Relaxed crystal structures

BiCl3 (P21/m), relaxed in r2SCAN+D4:
{"group": "P2_1/m", "cell": {"a": 4.04, "b": 8.591, "c": 6.321, "beta": 108.66}, "sites": [["Bi", "2e", 0.8429, 0.25, 0.0243], ["Cl", "2e", 0.4331, 0.25, 0.3373], ["Cl", "4f", 0.1398, 0.0628, 0.7903]]}

BiCl3 (P-1), relaxed in r2SCAN+D4:
{"group": "P-1", "cell": {"a": 7.257, "b": 8.969, "c": 7.978, "alpha": 89.92, "beta": 90.41, "gamma": 118.08}, "sites": [["Bi", "2i", 0.0056, 0.79, 0.1638], ["Bi", "2i", 0.0066, 0.7146, 0.6631], ["Cl", "2i", 0.1974, 0.1302, 0.1367], ["Cl", "2i", 0.2008, 0.5217, 0.6359], ["Cl", "2i", 0.295, 0.8579, 0.3808], ["Cl", "2i", 0.2947, 0.864, 0.8824], ["Cl", "2i", 0.2194, 0.5089, 0.1209], ["Cl", "2i", 0.216, 0.1572, 0.6182]]}

BiSbCl6 (P21), relaxed in r2SCAN+D4:
{"group": "P2_1", "cell": {"a": 6.333, "b": 8.968, "c": 8.319, "beta": 109.87}, "sites": [["Bi", "2a", 0.029, 0.777, 0.9428], ["Sb", "2a", 0.038, 0.6727, 0.4387], ["Cl", "2a", 0.209, 0.046, 0.9375], ["Cl", "2a", 0.3419, 0.7449, 0.2225], ["Cl", "2a", 0.2266, 0.4203, 0.9409], ["Cl", "2a", 0.2178, 0.4332, 0.4354], ["Cl", "2a", 0.3307, 0.7342, 0.705], ["Cl", "2a", 0.202, 0.0606, 0.4244]]}

BiCl3 (P21/m), relaxed in r2SCAN+D4:
{"group": "P2_1/m", "cell": {"a": 5.559, "b": 4.113, "c": 10.641, "beta": 101.01}, "sites": [["Bi", "2e", 0.0356, 0.25, 0.2901], ["Cl", "2e", 0.1066, 0.25, 0.8746], ["Cl", "2e", 0.4297, 0.25, 0.2141], ["Cl", "2e", 0.7707, 0.25, 0.5439]]}

BiCl3 (P21/c), relaxed in r2SCAN:
{"group": "P2_1/c", "cell": {"a": 6.518, "b": 8.931, "c": 8.121, "beta": 108.67}, "sites": [["Bi", "4e", 0.0258, 0.7902, 0.1718], ["Cl", "4e", 0.2056, 0.0585, 0.1817], ["Cl", "4e", 0.3258, 0.7512, 0.4617], ["Cl", "4e", 0.2101, 0.4281, 0.179]]}
